Relaxed point defects in Ba2SbInSe5 (Cmc21)

Each is one defect in a periodic cell, named by the atoms that it adds and removes. Nearby atoms may have rearranged, and its site needn't be the most stable one. Unless it was free, the lattice is the bulk crystal's, which may come from another functional.

One Se vacancy (Ba12In6Sb6Se29, charge +2), loosely relaxed in r2SCAN+rVV10:
53
Lattice="-6.4555 -9.5136 0 6.4555 -9.5136 0 0 0 13.1552" pbc="T T T"
Se -1.995 -4.152 0.342
Se 2.006 -4.152 0.346
Se -2.121 -10.32 1.66
Se 2.132 -10.323 1.665
Se 0.008 -0.89 1.679
Sb -2.191 -13.719 2.14
Sb -0.003 -4.201 2.116
Sb 2.192 -13.71 2.172
Se 4.306 -6.77 2.443
Se -4.303 -6.762 2.457
Se 0.005 -6.789 2.463
In -4.264 -10.632 3.105
In 4.278 -10.63 3.106
In 0.001 -10.645 3.157
Se -3.871 -13.161 4.028
Se 3.905 -13.166 4.043
Se 0.012 -13.173 4.062
Ba 0 -16.581 5.016
Ba -2.158 -7.089 5
Ba 2.162 -7.086 4.994
Se -4.302 -9.51 5.389
Se 0.006 -9.472 5.418
Se 4.309 -9.505 5.389
Ba -2.109 -11.672 6.612
Ba 2.117 -11.673 6.611
Ba -0.001 -2.054 6.699
Se -2.138 -14.909 6.944
Se 2.146 -14.909 6.942
Se 0.017 -5.291 6.853
Se 0.007 -18.119 8.316
Se -2.161 -8.639 8.293
Se 2.184 -8.638 8.295
Sb 2.138 -5.351 8.737
Sb -2.129 -5.345 8.747
Sb 0.009 -14.86 8.794
Se -4.275 -12.258 9.041
Se 4.279 -12.253 9.045
Se 0.007 -12.26 9.108
In 0.009 -8.382 9.741
In -4.291 -8.291 9.769
In 4.309 -8.286 9.776
Se 0 -5.922 10.762
Se -2.103 -15.352 10.893
Se 2.138 -15.35 10.88
Ba 0.003 -2.434 11.504
Ba -2.197 -11.99 11.586
Ba 2.208 -11.984 11.592
Se -4.296 -9.574 11.984
Se -0.003 -9.64 11.975
Se 4.303 -9.573 11.988
Ba 0.007 -16.937 13.132
Ba -2.117 -7.384 13.134
Ba 2.121 -7.388 13.126

One Se vacancy (Ba12In6Sb6Se29, charge -2), relaxed in r2SCAN+rVV10:
53
Lattice="-6.4555 -9.5136 0 6.4555 -9.5136 0 0 0 13.1552" pbc="T T T"
Se -0.023 -13.61 0.332
Se -2.109 -4.132 0.347
Se 2.128 -4.118 0.334
Se -2.21 -10.339 1.73
Se 2.154 -10.318 1.715
Se 0.01 -0.826 1.726
Sb -2.168 -13.628 2.17
Sb 2.121 -13.63 2.164
Sb -0.034 -4.159 2.16
Se -0.016 -6.765 2.428
Se -4.302 -6.724 2.442
Se 4.29 -6.726 2.439
In -0.021 -10.645 3.148
In -4.336 -10.671 3.241
In 4.311 -10.639 3.184
Se 0.021 -13.113 4.206
Se -2.198 -3.576 4.227
Se 2.209 -3.601 4.276
Ba 0.004 -16.484 4.944
Ba -2.158 -7.057 5.03
Ba 2.139 -7.055 5.015
Se -0.026 -9.461 5.398
Se 4.363 -9.421 5.445
Se -4.362 -9.432 5.495
Ba -2.149 -11.7 6.64
Ba 2.144 -11.593 6.644
Ba 0.002 -2.242 6.596
Se -2.119 -14.982 6.933
Se 2.203 -14.841 6.889
Se 0 -5.441 6.917
Se -2.231 -8.678 8.303
Se 2.087 -8.623 8.348
Sb 2.294 -5.539 8.795
Sb -2.172 -5.42 8.786
Sb 0.156 -15.01 8.931
Se -4.296 -12.363 9.02
Se 0.003 -12.269 9.044
Se 4.344 -12.258 9.02
In 4.7 -8.891 9.447
In -4.728 -8.174 9.453
In -0.083 -8.404 9.715
Se -2.044 -15.478 10.745
Se -0.017 -5.929 10.807
Se 2.21 -15.126 10.898
Ba -2.189 -11.964 11.483
Ba 2.167 -11.865 11.538
Ba 0.01 -2.418 11.549
Se -4.348 -9.489 11.806
Se -0.052 -9.579 12.019
Se 4.309 -9.576 12.103
Ba 2.164 -7.364 13.043
Ba -0.005 -16.876 13.086
Ba -2.199 -7.377 13.06

One Se vacancy (Ba12In6Sb6Se29, charge +1, atomic moments summing to 0.4 μB), relaxed in r2SCAN+rVV10:
53
Lattice="-6.4555 -9.5136 0 6.4555 -9.5136 0 0 0 13.1552" pbc="T T T"
Ba 0.006 -16.874 0.001
Se -2.059 -4.143 0.332
Se 2.068 -4.141 0.332
Se -2.134 -10.328 1.682
Se 2.143 -10.331 1.686
Se 0.004 -0.853 1.687
Sb -2.142 -13.686 2.132
Sb 2.134 -13.683 2.147
Sb -0.002 -4.149 2.143
Se 4.31 -6.754 2.445
Se -4.304 -6.751 2.456
Se 0.005 -6.756 2.457
In -4.287 -10.651 3.132
In 4.295 -10.656 3.134
In 0 -10.655 3.152
Se 0.004 -13.173 4.08
Se -2.35 -3.648 4.081
Se 2.379 -3.636 4.072
Ba 0.001 -16.573 4.99
Ba -2.151 -7.072 4.978
Ba 2.157 -7.072 4.973
Se -4.301 -9.476 5.398
Se 0.007 -9.474 5.414
Se 4.311 -9.479 5.398
Ba -2.132 -11.678 6.582
Ba 2.14 -11.682 6.579
Ba 0.004 -2.111 6.62
Se -2.148 -14.91 6.925
Se 2.159 -14.911 6.925
Se 0.014 -5.344 6.895
Se 0.01 -18.153 8.302
Se -2.156 -8.651 8.289
Se 2.177 -8.653 8.294
Sb 2.146 -5.361 8.747
Sb 0.013 -14.866 8.769
Sb -2.124 -5.355 8.757
Se -4.285 -12.266 9.038
Se 4.293 -12.26 9.039
Se 0.006 -12.265 9.083
In 0.007 -8.386 9.746
In -4.296 -8.314 9.763
In 4.317 -8.311 9.767
Se 0.004 -5.925 10.774
Se -2.095 -15.372 10.859
Se 2.122 -15.374 10.853
Ba 0.005 -2.453 11.536
Ba -2.188 -11.999 11.601
Ba 2.199 -11.998 11.605
Se -4.303 -9.57 11.991
Se 0.001 -9.632 11.984
Se 4.309 -9.57 11.992
Ba -2.129 -7.37 13.149
Ba 2.136 -7.37 13.144

One Se vacancy (Ba12In6Sb6Se29, charge -1, atomic moments summing to 0.6 μB), relaxed in r2SCAN+rVV10:
53
Lattice="-6.4555 -9.5136 0 6.4555 -9.5136 0 0 0 13.1552" pbc="T T T"
Se -0.015 -13.616 0.339
Se -2.134 -4.132 0.338
Se 2.142 -4.128 0.339
Se -2.191 -10.341 1.728
Se 2.164 -10.34 1.729
Se 0 -0.834 1.725
Sb -2.177 -13.637 2.17
Sb 2.121 -13.636 2.17
Sb -0.031 -4.159 2.164
Se -0.012 -6.764 2.429
Se -4.3 -6.733 2.435
Se 4.283 -6.734 2.44
In -4.334 -10.662 3.221
In -0.014 -10.658 3.158
In 4.317 -10.652 3.204
Se 0.021 -13.116 4.223
Se -2.17 -3.596 4.232
Se 2.178 -3.6 4.253
Ba -0.004 -16.492 4.924
Ba -2.161 -7.068 4.993
Ba 2.14 -7.061 5.001
Se -0.006 -9.46 5.406
Se -4.364 -9.43 5.477
Se 4.359 -9.425 5.46
Ba -2.156 -11.661 6.608
Ba 2.161 -11.642 6.612
Ba 0.001 -2.235 6.579
Se -2.156 -14.927 6.907
Se 2.185 -14.901 6.909
Se -0.018 -5.438 6.919
Se -2.182 -8.633 8.323
Se 2.161 -8.649 8.324
Sb -2.153 -5.421 8.758
Sb 2.246 -5.448 8.78
Sb 0.052 -14.949 8.861
Se -4.297 -12.308 9.021
Se 0.005 -12.334 9.042
Se 4.331 -12.267 9.02
In -4.661 -8.366 9.539
In 4.651 -8.494 9.552
In -0.007 -8.357 9.722
Se -2.113 -15.394 10.774
Se 2.121 -15.328 10.811
Se 0.009 -5.91 10.813
Ba -2.181 -11.952 11.528
Ba 2.18 -11.943 11.534
Ba 0.007 -2.437 11.563
Se -4.328 -9.54 11.923
Se -0.011 -9.597 11.98
Se 4.31 -9.559 11.987
Ba -0.003 -16.88 13.119
Ba -2.175 -7.379 13.07
Ba 2.161 -7.377 13.079

One Ba vacancy (Ba11In6Sb6Se30, charge -2), relaxed in r2SCAN+rVV10:
53
Lattice="-6.4555 -9.5136 0 6.4555 -9.5136 0 0 0 13.1552" pbc="T T T"
Ba -2.282 -7.351 0.017
Ba 2.289 -7.353 0.026
Se -0.001 -13.856 0.272
Se -2.145 -4.111 0.336
Se 2.146 -4.113 0.33
Se -2.155 -10.315 1.721
Se 2.158 -10.32 1.718
Se 0.004 -0.868 1.68
Sb -2.078 -13.709 2.123
Sb 2.071 -13.714 2.122
Sb -0.001 -4.12 2.186
Se 0.001 -6.757 2.421
Se -4.316 -6.739 2.49
Se 4.316 -6.734 2.495
In 4.328 -10.705 3.148
In -4.326 -10.702 3.152
In 0.001 -10.644 3.16
Se 0.004 -13.095 4.206
Se -2.136 -3.601 4.245
Se 2.148 -3.602 4.245
Ba -0.001 -16.593 4.908
Ba -2.155 -7.02 4.966
Ba 2.152 -7.014 4.97
Se -4.294 -9.448 5.396
Se 0.005 -9.435 5.416
Se 4.298 -9.448 5.391
Ba -2.151 -11.661 6.555
Ba 2.16 -11.664 6.555
Ba 0.003 -2.17 6.553
Se -0.001 -5.389 6.829
Se -2.056 -14.899 6.878
Se 2.063 -14.903 6.875
Se 0.01 -18.169 8.315
Se -2.168 -8.684 8.304
Se 2.182 -8.681 8.306
Sb 0.018 -14.899 8.729
Sb -2.158 -5.395 8.746
Sb 2.193 -5.39 8.747
Se -4.286 -12.289 9.016
Se 0.004 -12.274 9.012
Se 4.297 -12.292 9.014
In 0.007 -8.358 9.737
In -4.319 -8.359 9.827
In 4.335 -8.359 9.825
Se -2.295 -15.371 10.722
Se 2.299 -15.372 10.723
Se 0.002 -5.883 10.73
Ba 0.002 -2.428 11.55
Ba -2.134 -11.973 11.569
Ba 2.139 -11.985 11.566
Se -4.3 -9.618 12.01
Se 4.292 -9.622 12.004
Se 0.002 -9.535 12.003

One Sb vacancy (Ba12In6Sb5Se30, charge -3), relaxed in r2SCAN+rVV10:
53
Lattice="-6.4555 -9.5136 0 6.4555 -9.5136 0 0 0 13.1552" pbc="T T T"
Se -0.004 -13.629 0.342
Se -2.212 -4.106 0.324
Se 2.219 -4.103 0.329
Se -2.159 -10.348 1.719
Se 2.163 -10.344 1.715
Se 0.004 -0.829 1.654
Sb -2.153 -13.667 2.166
Sb 2.148 -13.664 2.162
Sb -0.004 -4.113 2.164
Se 0.001 -6.715 2.417
Se -4.353 -6.744 2.469
Se 4.357 -6.748 2.469
In -4.328 -10.659 3.155
In 0.002 -10.672 3.178
In 4.33 -10.655 3.151
Se -2.07 -3.597 4.174
Se 2.069 -3.602 4.179
Se 0.012 -13.104 4.258
Ba 2.157 -7.055 4.962
Ba -2.155 -7.049 4.962
Ba 0.001 -16.436 5.28
Se -4.32 -9.456 5.398
Se 4.332 -9.456 5.397
Se 0.002 -9.447 5.41
Ba 0.005 -2.198 6.604
Ba -2.144 -11.692 6.66
Ba 2.153 -11.693 6.655
Se -2.322 -14.918 6.896
Se 2.328 -14.923 6.908
Se 0.004 -5.446 6.893
Se 0.006 -18.249 8.273
Se -2.231 -8.568 8.273
Se 2.245 -8.587 8.277
Sb -2.17 -5.477 8.739
Sb 2.185 -5.482 8.737
Se -4.328 -12.321 9.027
Se 4.334 -12.312 9.024
Se 0.002 -11.621 9.027
In 0.003 -8.839 9.707
In -4.378 -8.222 9.734
In 4.387 -8.233 9.737
Se 0.012 -6.137 10.81
Se -2.179 -15.407 10.854
Se 2.188 -15.401 10.859
Ba -2.116 -11.995 11.445
Ba 2.121 -11.994 11.439
Ba 0.003 -2.563 11.503
Se -4.323 -9.619 11.922
Se 4.322 -9.622 11.929
Se 0 -9.616 12.187
Ba 0.001 -16.865 13.073
Ba -2.174 -7.351 13.064
Ba 2.177 -7.347 13.065

One In vacancy (Ba12In5Sb6Se30, charge -3), relaxed in r2SCAN+rVV10:
53
Lattice="-6.4555 -9.5136 0 6.4555 -9.5136 0 0 0 13.1552" pbc="T T T"
Ba 0.001 -16.856 0.067
Ba -2.168 -7.45 0.082
Ba 2.163 -7.441 0.076
Se 0 -13.619 0.346
Se -2.075 -4.179 0.297
Se 2.064 -4.173 0.297
Se -0.004 -0.881 1.679
Se -2.109 -10.478 1.805
Se 2.109 -10.477 1.803
Sb -0.007 -4.16 2.075
Sb -2.018 -13.46 2.317
Sb 2.005 -13.459 2.312
Se 0 -6.771 2.434
Se -4.308 -6.716 2.453
Se 4.301 -6.716 2.451
In -4.278 -10.671 3.09
In 4.273 -10.675 3.095
Se -0.004 -13.344 4.244
Se -2.208 -3.612 4.244
Se 2.22 -3.609 4.243
Ba -0.002 -16.577 4.916
Ba -2.124 -7.153 4.933
Ba 2.121 -7.151 4.937
Se -4.346 -9.47 5.38
Se 4.349 -9.467 5.381
Se 0.002 -9.407 5.57
Ba -2.084 -11.602 6.428
Ba 2.091 -11.601 6.431
Ba 0 -2.158 6.526
Se -2.169 -14.886 6.9
Se 2.181 -14.884 6.898
Se 0.004 -5.371 6.904
Se -2.182 -8.652 8.247
Se 2.192 -8.653 8.242
Se 0.003 -18.163 8.264
Sb -2.165 -5.344 8.726
Sb 2.173 -5.347 8.727
Sb 0.006 -14.849 8.763
Se -4.265 -12.252 9.002
Se 4.266 -12.25 9.002
Se 0.001 -12.261 9.063
In 0.005 -8.359 9.661
In -4.31 -8.329 9.733
In 4.314 -8.328 9.732
Se -2.109 -15.391 10.808
Se 2.126 -15.392 10.807
Se 0.012 -5.955 10.783
Ba -0.002 -2.498 11.515
Ba -2.186 -11.969 11.674
Ba 2.183 -11.965 11.672
Se -0.008 -9.589 11.918
Se -4.349 -9.569 11.962
Se 4.337 -9.567 11.962

One In vacancy (Ba12In5Sb6Se30, charge -2, atomic moments summing to 0.6 μB), relaxed in r2SCAN+rVV10:
53
Lattice="-6.4555 -9.5136 0 6.4555 -9.5136 0 0 0 13.1552" pbc="T T T"
Ba -0.001 -16.865 0.058
Ba -2.161 -7.447 0.078
Ba 2.158 -7.446 0.081
Se -2.083 -4.18 0.313
Se 2.069 -4.179 0.303
Se 0 -13.621 0.377
Se -0.006 -0.873 1.677
Se -2.112 -10.52 1.812
Se 2.095 -10.537 1.822
Sb -0.002 -4.173 2.082
Sb -2.034 -13.466 2.308
Sb 2.029 -13.476 2.298
Se 0.001 -6.779 2.445
Se -4.301 -6.708 2.454
Se 4.307 -6.698 2.454
In -4.291 -10.676 3.098
In 4.28 -10.684 3.097
Se 0.002 -13.34 4.194
Se -2.215 -3.629 4.219
Se 2.237 -3.619 4.226
Ba 0 -16.582 4.928
Ba -2.133 -7.137 4.943
Ba 2.136 -7.127 4.944
Se -4.339 -9.471 5.38
Se 4.339 -9.47 5.374
Se 0.006 -9.418 5.522
Ba 2.101 -11.608 6.442
Ba -2.099 -11.605 6.451
Ba -0.001 -2.151 6.539
Se -2.165 -14.878 6.895
Se 2.178 -14.876 6.894
Se 0.001 -5.368 6.903
Se 0.006 -18.16 8.262
Se 2.18 -8.657 8.253
Se -2.175 -8.644 8.254
Sb -2.165 -5.337 8.731
Sb 2.168 -5.339 8.724
Sb 0.003 -14.844 8.76
Se -4.271 -12.25 9.004
Se 4.265 -12.247 9.004
Se -0.001 -12.254 9.057
In -4.31 -8.327 9.736
In 0.003 -8.349 9.684
In 4.317 -8.326 9.732
Se -2.114 -15.384 10.797
Se 2.136 -15.383 10.8
Se 0.015 -5.924 10.774
Ba -0.004 -2.48 11.521
Ba -2.182 -11.97 11.657
Ba 2.177 -11.965 11.659
Se -0.008 -9.585 11.931
Se -4.339 -9.566 11.965
Se 4.324 -9.562 11.963

One interstitial Se atom (Ba12In6Sb6Se31, charge -2), relaxed in r2SCAN+rVV10:
55
Lattice="-6.4555 -9.5136 0 6.4555 -9.5136 0 0 0 13.1552" pbc="T T T"
Ba 2.145 -7.412 0.047
Se -2.169 -4.231 0.01
Ba 0.003 -16.914 0.052
Se -0.072 -13.679 0.322
Se 2.193 -4.183 0.28
Se -2.147 -10.187 1.522
Se 0.089 -0.868 1.748
Se 2.068 -10.377 1.752
Sb -2.196 -13.741 2.109
Sb 2.233 -13.717 2.08
Sb -0.097 -4.225 2.072
Se -4.24 -6.822 2.362
Se -0.068 -6.84 2.361
Se 4.296 -6.862 2.484
In 4.305 -10.655 3.074
In -4.139 -10.781 3.254
In -0.172 -10.791 3.254
Se -2.137 -3.646 4.031
Se 0.651 -13.366 4.134
Se 1.527 -3.882 4.091
Se -2.16 -12.106 4.41
Ba -2.153 -7.079 4.903
Ba 0.014 -16.495 4.965
Ba 2.139 -6.998 4.972
Se 4.314 -9.465 5.353
Se -4.388 -9.384 5.448
Se 0.085 -9.389 5.443
Ba 2.172 -11.667 6.527
Ba -0.006 -2.166 6.511
Se -2.139 -14.679 6.873
Se 2.321 -14.889 6.996
Se -0.148 -5.382 6.994
Ba -2.148 -11.245 7.22
Se -0.026 -18.166 8.209
Se 2.193 -8.649 8.216
Se -2.151 -8.291 8.367
Sb -0.046 -14.872 8.747
Sb 2.221 -5.355 8.752
Sb -2.137 -5.232 8.814
Se 4.31 -12.111 9.021
Se -4.41 -12.291 9.165
Se 0.116 -12.295 9.17
In 4.315 -8.38 9.714
In -4.403 -8.252 9.736
In 0.103 -8.249 9.727
Se -2.14 -15.405 10.719
Se 1.906 -15.405 10.846
Se 0.262 -5.885 10.836
Ba 2.168 -11.97 11.648
Ba -0.024 -2.464 11.644
Ba -2.154 -11.966 11.658
Se -4.336 -9.578 11.907
Se 0.015 -9.573 11.897
Se 4.301 -9.545 11.982
Ba -2.157 -7.372 12.994

One interstitial Se atom (Ba12In6Sb6Se31, charge -1, atomic moments summing to 0.7 μB), relaxed in r2SCAN+rVV10:
55
Lattice="-6.4555 -9.5136 0 6.4555 -9.5136 0 0 0 13.1552" pbc="T T T"
Ba 0.015 -16.915 0.031
Ba 2.124 -7.416 0.024
Se -2.162 -4.201 0.105
Se 2.089 -4.188 0.213
Se 0.009 -13.672 0.289
Se -2.144 -10.272 1.575
Se 2.1 -10.364 1.724
Se 0.063 -0.85 1.72
Sb -2.202 -13.76 1.899
Sb 2.263 -13.675 2.07
Sb -0.109 -4.161 2.058
Se -4.257 -6.773 2.404
Se -0.051 -6.773 2.403
Se 4.295 -6.824 2.447
In 4.31 -10.631 3.098
In -4.165 -10.8 3.217
In -0.121 -10.808 3.218
Se 1.552 -3.743 4.15
Se -2.134 -3.618 4.077
Se 0.663 -13.244 4.199
Se -2.125 -12.498 4.383
Ba -2.155 -7.055 4.929
Ba 0.022 -16.494 4.97
Ba 2.125 -6.996 4.97
Se -4.324 -9.442 5.402
Se 0.023 -9.439 5.401
Se 4.311 -9.413 5.359
Ba 2.193 -11.617 6.592
Ba -0.029 -2.124 6.563
Se 2.273 -14.874 6.975
Se -2.148 -14.766 6.958
Se -0.102 -5.374 6.973
Ba -2.15 -11.329 7.13
Se -0.007 -18.144 8.23
Se 2.168 -8.619 8.236
Se -2.155 -8.358 8.33
Sb -0.018 -14.871 8.784
Sb 2.184 -5.353 8.787
Sb -2.14 -5.274 8.793
Se 4.31 -12.155 9.048
Se -4.403 -12.274 9.149
Se 0.099 -12.281 9.159
In 0.058 -8.265 9.743
In 4.311 -8.347 9.709
In -4.366 -8.269 9.75
Se -2.14 -15.4 10.765
Se 0.148 -5.891 10.848
Se 2.007 -15.407 10.854
Ba -2.159 -11.978 11.61
Ba 2.177 -11.94 11.612
Ba -0.039 -2.42 11.6
Se -4.314 -9.582 11.933
Se -0.011 -9.584 11.923
Se 4.295 -9.53 11.968
Ba -2.157 -7.382 13.066

One interstitial Ba atom (Ba13In6Sb6Se30, charge +2), loosely relaxed in r2SCAN+rVV10:
55
Lattice="-6.4555 -9.5136 0 6.4555 -9.5136 0 0 0 13.1552" pbc="T T T"
Ba -2.149 -7.55 0.025
Se -2.164 -4.403 0.01
Se -0.128 -13.714 0.323
Se 2.279 -4.209 0.314
Se -0.109 -0.823 1.542
Se 2.259 -10.338 1.55
Se -2.15 -10.557 1.74
Sb -2.156 -13.922 1.906
Sb 2.328 -13.781 2.013
Sb -0.177 -4.27 2.007
Se -4.291 -6.838 2.436
Se -0.013 -6.838 2.437
Se 4.306 -6.93 2.455
In -4.524 -10.69 3.011
In 0.218 -10.705 3.015
In 4.306 -10.665 3.12
Se -2.148 -3.707 3.935
Se 0.654 -13.171 4.09
Se 1.495 -3.64 4.073
Ba -2.156 -12.314 4.736
Ba 0.055 -16.526 5.044
Ba -2.152 -7.065 4.958
Ba 2.096 -7.029 5.038
Se -4.207 -9.606 5.347
Se -0.096 -9.609 5.343
Se 4.311 -9.459 5.35
Ba 2.182 -11.633 6.626
Ba -0.025 -2.121 6.624
Se -2.166 -14.642 6.807
Se 2.331 -14.835 6.97
Se -0.15 -5.327 6.969
Ba -2.154 -10.974 7.689
Se 0.038 -18.127 8.194
Se 2.126 -8.603 8.197
Se -2.15 -8.065 8.443
Sb 0.016 -14.869 8.778
Sb 2.15 -5.355 8.775
Sb -2.136 -5.117 8.804
Se 4.308 -12.014 9.063
Se -4.463 -12.295 9.207
Se 0.163 -12.297 9.205
In 4.311 -8.377 9.631
In -4.41 -8.209 9.806
In 0.11 -8.202 9.807
Se -2.135 -15.403 10.64
Se 1.882 -15.33 10.819
Se 0.266 -5.812 10.833
Ba -2.153 -12.004 11.636
Ba 2.199 -11.963 11.639
Ba -0.046 -2.455 11.642
Se -4.316 -9.594 11.939
Se 0.004 -9.596 11.934
Se 4.302 -9.531 11.9
Ba -0.022 -16.91 13.116
Ba 2.176 -7.4 13.114

One interstitial Sb atom (Ba12In6Sb7Se30, charge +3), loosely relaxed in r2SCAN+rVV10:
55
Lattice="-6.4555 -9.5136 0 6.4555 -9.5136 0 0 0 13.1552" pbc="T T T"
Ba -2.15 -7.574 0.13
Se -2.157 -4.383 0.116
Se -0.079 -13.701 0.411
Se 2.234 -4.189 0.414
Se 2.186 -10.363 1.63
Se -0.031 -0.857 1.618
Sb -2.151 -14.056 1.811
Se -2.149 -10.685 1.76
Sb 2.332 -13.756 2.071
Sb -0.182 -4.248 2.071
Se 4.304 -6.998 2.418
Se -4.298 -6.81 2.453
Se -0.005 -6.814 2.457
In 0.108 -10.651 3.149
In -4.415 -10.647 3.145
In 4.308 -10.632 3.122
Se -2.144 -3.662 4.041
Se 0.577 -13.117 4.196
Se 1.565 -3.593 4.195
Sb -2.158 -12.968 4.395
Ba 0.083 -16.545 5.02
Ba -2.154 -7.04 4.984
Ba 2.067 -7.047 5.02
Se 4.309 -9.404 5.345
Se -4.281 -9.46 5.393
Se -0.026 -9.466 5.397
Se -2.16 -14.593 6.419
Ba 2.196 -11.55 6.67
Ba -0.044 -2.034 6.676
Se 2.327 -14.789 6.977
Se -0.163 -5.278 6.976
Ba -2.158 -11.171 7.174
Se 0.015 -18.074 8.237
Se 2.149 -8.561 8.235
Se -2.146 -8.278 8.4
Sb 0.111 -14.79 8.797
Sb 2.049 -5.28 8.796
Sb -2.144 -5.172 8.786
Se 4.304 -12.083 9.109
Se -4.411 -12.214 9.167
Se 0.109 -12.21 9.161
In 4.309 -8.3 9.686
In -4.367 -8.272 9.784
In 0.073 -8.271 9.783
Se -2.144 -15.344 10.665
Se 1.835 -15.303 10.764
Se 0.32 -5.786 10.766
Ba -2.151 -11.99 11.566
Ba 2.184 -11.928 11.629
Ba -0.031 -2.417 11.63
Se 4.302 -9.534 11.919
Se -4.291 -9.576 11.967
Se -0.017 -9.576 11.965
Ba -0.003 -16.951 13.103
Ba 2.156 -7.437 13.102

One interstitial Sb atom (Ba12In6Sb7Se30, charge +2, atomic moments summing to 0.6 μB), loosely relaxed in r2SCAN+rVV10:
55
Lattice="-6.4555 -9.5136 0 6.4555 -9.5136 0 0 0 13.1552" pbc="T T T"
Ba -2.15 -7.535 0.084
Se -2.155 -4.338 0.132
Se 0.013 -13.687 0.327
Se 2.132 -4.178 0.318
Se -0.009 -0.852 1.647
Se -2.148 -10.592 1.747
Se 2.163 -10.355 1.655
Sb -2.156 -13.938 1.767
Sb 2.308 -13.727 2.055
Sb -0.154 -4.221 2.058
Se 4.304 -6.94 2.374
Se -4.286 -6.794 2.435
Se -0.017 -6.801 2.438
In 4.306 -10.634 3.124
In -4.373 -10.7 3.17
In 0.07 -10.698 3.174
Se -2.147 -3.636 4.069
Se 0.587 -13.141 4.212
Se 1.569 -3.624 4.213
Sb -2.148 -13.156 4.526
Ba 0.052 -16.543 4.981
Ba -2.154 -7.034 4.963
Ba 2.096 -7.043 4.979
Se -4.292 -9.454 5.394
Se -0.015 -9.457 5.4
Se 4.308 -9.405 5.356
Se -2.159 -14.68 6.646
Ba 2.198 -11.559 6.656
Ba -0.047 -2.05 6.654
Se 2.309 -14.807 6.969
Se -0.144 -5.3 6.972
Ba -2.158 -11.183 7.173
Se 0.007 -18.078 8.226
Se 2.159 -8.556 8.228
Se -2.149 -8.277 8.369
Sb 0.123 -14.801 8.822
Sb 2.043 -5.286 8.824
Sb -2.145 -5.198 8.778
Se 4.304 -12.101 9.093
Se -4.414 -12.215 9.167
Se 0.111 -12.216 9.162
In 4.311 -8.301 9.693
In -4.365 -8.273 9.765
In 0.068 -8.269 9.761
Se -2.142 -15.344 10.684
Se 1.901 -15.331 10.777
Se 0.25 -5.81 10.777
Ba -2.152 -11.991 11.58
Ba 2.188 -11.914 11.62
Ba -0.038 -2.398 11.619
Se -0.02 -9.572 11.946
Se 4.299 -9.517 11.934
Se -4.289 -9.573 11.951
Ba 0.007 -16.93 13.113
Ba 2.143 -7.416 13.112

One interstitial In atom (Ba12In7Sb6Se30, charge +3), loosely relaxed in r2SCAN+rVV10:
55
Lattice="-6.4555 -9.5136 0 6.4555 -9.5136 0 0 0 13.1552" pbc="T T T"
Se 2.149 -4.058 0.222
Se 0.126 -13.548 0.262
Se -2.282 -4.034 0.262
Se 2.149 -10.171 1.763
Se -2.132 -10.133 1.887
Se -0.031 -0.651 1.864
Sb -2.11 -13.488 2.032
Sb -0.085 -3.979 2.021
Sb 2.132 -13.603 2.11
Se -1.974 -16.105 2.191
Se -0.193 -6.601 2.166
Se -4.32 -6.676 2.44
In -4.317 -10.55 3.248
In 0.056 -10.621 3.219
In 4.24 -10.632 3.216
Ba 2.135 -6.724 4.083
Se 2.167 -3.553 4.1
Se -0.122 -13.08 4.207
Se -2.026 -3.58 4.201
Ba -0.023 -16.592 4.883
Ba -2.146 -7.105 4.852
Se 4.149 -9.362 5.509
Se 0.167 -9.349 5.513
Se -4.319 -9.452 5.552
Ba 2.158 -11.888 6.512
Ba -2.18 -11.807 6.512
Ba 0.023 -2.306 6.509
Se 2.179 -15.04 6.797
In 2.167 -8.047 6.911
Se 0.321 -5.91 6.934
Se 3.943 -5.94 6.927
Se 0.007 -18.347 8.27
Se -2.15 -8.831 8.28
Sb 0.117 -15 8.708
Sb -2.224 -5.497 8.699
Se -0.023 -12.418 8.927
Se 4.332 -12.426 8.932
Se -4.306 -12.355 8.988
Sb 2.143 -5.394 8.99
Se 2.164 -9.258 9.074
In -4.303 -8.527 9.707
In -0.245 -8.409 9.96
In 4.572 -8.403 9.962
Se 2.133 -15.445 10.594
Se -1.906 -15.404 10.76
Se -0.229 -5.898 10.781
Ba 2.151 -11.867 11.436
Ba -2.127 -11.968 11.503
Ba -0.03 -2.452 11.5
Se -4.312 -9.631 11.993
Se -0.091 -9.586 12.2
Se 4.378 -9.583 12.198
Ba 2.149 -7.286 12.975
Ba 0.11 -16.838 13.115
Ba -2.284 -7.322 13.105

One interstitial In atom (Ba12In7Sb6Se30, charge +1), loosely relaxed in r2SCAN+rVV10:
55
Lattice="-6.4555 -9.5136 0 6.4555 -9.5136 0 0 0 13.1552" pbc="T T T"
Ba -2.151 -7.368 0.034
Ba 0.005 -16.81 0.056
Ba 2.149 -7.297 0.054
Se -2.152 -4.146 0.244
Se 0.343 -13.568 0.333
Se 1.805 -4.059 0.329
Sb -2.152 -13.543 1.36
Se -2.15 -10.469 1.696
Se 2.172 -10.295 1.732
Se -0.019 -0.794 1.725
Sb 2.314 -13.631 2.164
Sb -0.162 -4.117 2.164
Se -4.255 -6.738 2.46
Se -0.046 -6.741 2.46
Se 4.305 -6.68 2.526
In -4.336 -10.708 3.162
In 0.03 -10.708 3.164
In 4.304 -10.624 3.213
In -2.152 -13.85 4.121
Se 0.404 -13.105 4.279
Se 1.752 -3.582 4.288
Se -2.148 -3.546 4.27
Ba 0.111 -16.65 5.014
Ba 2.04 -7.151 5.005
Ba -2.153 -7.036 4.962
Se -4.243 -9.486 5.411
Se -0.065 -9.491 5.417
Se 4.31 -9.378 5.44
Ba 2.201 -11.594 6.632
Ba -0.051 -2.085 6.634
Se -2.162 -14.851 6.663
Ba -2.158 -11.525 6.809
Se 2.26 -14.866 6.948
Se -0.094 -5.361 6.952
Se -0.001 -18.153 8.307
Se -2.147 -8.583 8.344
Se 2.162 -8.634 8.308
Sb 0.115 -14.844 8.792
Sb -2.144 -5.327 8.758
Sb 2.052 -5.335 8.791
Se -4.377 -12.246 9.069
Se 0.071 -12.242 9.065
Se 4.304 -12.239 9.059
In -4.325 -8.321 9.776
In 0.026 -8.321 9.778
In 4.308 -8.258 9.757
Se -2.137 -15.314 10.745
Se 1.976 -15.366 10.763
Se 0.17 -5.848 10.762
Ba -2.151 -11.916 11.448
Ba 2.203 -11.826 11.535
Ba -0.049 -2.308 11.536
Se -4.295 -9.526 12.023
Se -0.011 -9.527 12.024
Se 4.3 -9.443 12.017
